Relaxed surfaces of Bi6O8S (R-3)

Miller indices refer to the conventional cell with roughly a = 6.8 Å, c = 20.1 Å. A slab's termination, or an adsorbate's site, needn't be the most stable one. Unless it was free, the lattice is the bulk crystal's, which may come from another functional.

A (0001) slab (12 Bi, 16 O and 2 S atoms), relaxed in r2SCAN with the first 12 atoms held:
30
Lattice="6.8856 0 0 -3.4428 5.9631 0 0 0 26.6687" pbc="T T F"
O 1.051 2.451 11.324
O -1.845 3.827 11.324
O 0.794 5.648 11.324
Bi 2.339 0.08 12.12
Bi 5.647 1.986 12.12
Bi 2.343 3.897 12.12
O 3.443 1.988 12.61
S 0 3.975 14.059
O 0 0 15.507
Bi 4.682 0.002 15.998
Bi 1.104 1.908 15.998
Bi 4.543 4.053 15.998
S 0 0 7.458
O 3.443 1.988 8.76
Bi 4.625 0.088 9.09
Bi 1.206 1.914 9.09
Bi 4.497 3.961 9.09
O 1.786 0.146 10.064
O 5.866 1.474 10.064
O 2.676 4.343 10.064
O -0.761 2.298 16.898
O 1.833 4.155 16.898
O -1.072 5.473 16.898
O 4.436 0.476 18.309
O 1.637 1.883 18.309
O 4.255 3.604 18.309
Bi -1.057 1.912 18.941
Bi 2.316 4.092 18.941
Bi -1.259 5.922 18.941
O 0 0 19.217

A (01-12) slab (12 Bi, 16 O and 2 S atoms), relaxed in r2SCAN with the first 12 atoms held:
30
Lattice="6.8856 0 0 0 7.9016 0 0 0 24.3949" pbc="T T F"
Bi 2.204 2.224 10.365
Bi 1.1 6.616 10.529
O 0 2.649 10.61
O 5.288 7.34 10.868
O 0.794 0.379 11.953
Bi 5.782 1.266 12.011
Bi 4.547 5.537 12.383
O 2.649 6.423 12.442
O 5.04 7.365 13.527
O 3.443 4.153 13.785
Bi 2.343 0.186 13.866
Bi 1.239 4.578 14.03
O 6.004 1.298 7.45
Bi 1.081 0.497 7.462
O 1.392 2.387 8.393
O 6.875 6.96 8.581
Bi 5.934 3.059 8.73
Bi 4.712 7.591 8.838
O 2.276 0.094 9.444
O 4.456 1.74 9.533
S 3.323 4.75 9.853
S 0.12 2.053 14.542
O 5.873 5.062 14.862
O 1.167 6.709 14.951
Bi 5.617 7.113 15.557
Bi 4.395 3.743 15.665
O 3.453 7.745 15.814
O 2.051 4.416 16.002
O 4.324 5.504 16.945
Bi 2.362 6.306 16.933

A (2-1-16) slab (30 Bi, 40 O and 5 S atoms), relaxed in r2SCAN:
75
Lattice="10.4808 0 0 -4.5237 11.035 0 0 0 28.4904" pbc="T T F"
O 0.011 4.019 7.21
Bi 0.364 6.155 7.47
Bi 1.859 3.083 7.737
O 2.31 5.2 7.702
O -1.17 5.697 8.888
Bi 8.91 3.604 9.024
O 0.533 2.286 9.216
O 1.125 6.922 9.35
S 6.222 4.474 9.605
O 2.854 3.564 9.701
Bi 3.113 5.684 9.822
O 0.024 10.401 9.793
Bi 4.905 1.93 9.925
Bi 1.935 9.65 10.191
O 6.797 0.781 10.293
O 2.942 1.137 10.971
O -0.797 3.966 10.97
Bi -0.21 6.242 11.014
Bi 1.197 2.575 11.187
Bi -1.489 10.106 11.258
O 1.692 5.4 11.461
O 0.693 8.505 11.639
S -0.078 0.222 11.807
O 5.208 2.542 11.918
O 4.344 5.585 12.049
Bi 6.227 4.656 12.299
O 2.775 10.074 12.267
Bi 7.786 1.128 12.365
Bi 4.917 8.171 12.412
O 6.559 6.896 12.932
O -0.52 10.498 13.087
O 3.044 7.558 13.387
Bi 2.813 5.478 13.638
Bi 1.236 9.088 13.575
Bi 4.301 1.742 13.771
O 6.219 0.974 14.024
O 5.067 3.863 14.232
S 0 6.445 14.245
O 5.413 9.026 14.258
O 8.785 0.88 14.467
Bi 0.222 0.112 14.72
Bi -1.236 3.801 14.916
Bi -2.813 7.412 14.853
O 7.437 5.331 15.103
O 0.52 2.392 15.404
O 3.921 5.993 15.558
Bi 7.218 0.726 16.125
Bi 5.564 4.719 16.078
O 7.706 2.816 16.223
Bi 4.254 8.234 16.192
O 6.136 7.305 16.441
O 5.273 10.347 16.573
S 4.602 1.633 16.683
O -0.693 4.385 16.852
O -1.692 7.489 17.029
Bi 1.489 2.783 17.232
Bi -1.197 10.315 17.303
O 1.582 0.718 17.52
Bi 0.21 6.647 17.476
O 0.797 8.924 17.52
O 8.208 1.073 18.198
Bi 8.546 3.239 18.299
Bi 5.576 10.959 18.566
O -0.024 2.488 18.698
Bi 7.368 7.206 18.668
O -2.854 9.325 18.789
S 4.258 8.415 18.885
O -1.125 5.967 19.14
O -0.533 10.604 19.275
Bi 1.571 9.285 19.467
O 1.17 7.192 19.602
O -2.31 7.69 20.788
Bi -1.859 9.806 20.754
Bi -0.364 6.734 21.021
O -0.011 8.87 21.28

A (10-14) slab (18 Bi, 24 O and 3 S atoms), relaxed in r2SCAN with the first 19 atoms held:
45
Lattice="6.8856 0 0 0 10.4808 0 0 0 26.9573" pbc="T T F"
O 0 5.393 11.085
O 5.288 7.626 11.307
O 5.04 10.245 11.765
O 3.443 1.997 11.988
Bi 1.1 7.161 11.957
Bi 5.647 1.68 12.361
O 2.649 9.008 12.494
O 1.051 0.808 12.661
Bi 4.547 8.789 13.355
S 3.443 5.957 13.479
Bi 2.339 3.125 13.602
O 5.834 0.626 14.296
O 4.237 2.907 14.463
Bi 1.239 10.235 14.596
Bi 5.786 4.753 15
O 3.443 9.917 14.97
O 1.845 1.669 15.193
O 1.597 4.288 15.65
O 0 6.521 15.873
Bi 6.007 6.168 7.324
O 1.36 5.727 7.787
O 6.808 7.888 8.231
Bi 2.133 7.549 8.497
O 4.371 6.726 8.646
O 5.959 4.56 8.68
Bi 0.936 4.191 9.544
S 0.103 1.57 9.726
Bi 5.758 9.175 9.817
O 2.374 6.613 10.383
Bi 4.643 5.72 10.609
O 0.802 8.874 10.559
Bi 2.311 0.299 11.076
Bi 4.574 1.135 15.881
Bi 2.243 6.194 16.349
O 6.084 3.04 16.399
O 4.511 5.301 16.574
Bi 1.127 2.739 17.14
S 6.783 10.345 17.232
Bi 5.95 7.724 17.413
O 2.514 5.188 18.312
O 0.927 7.355 18.277
Bi 4.753 4.365 18.46
O 0.078 4.026 18.727
O 5.526 6.187 19.171
Bi 0.878 5.746 19.633
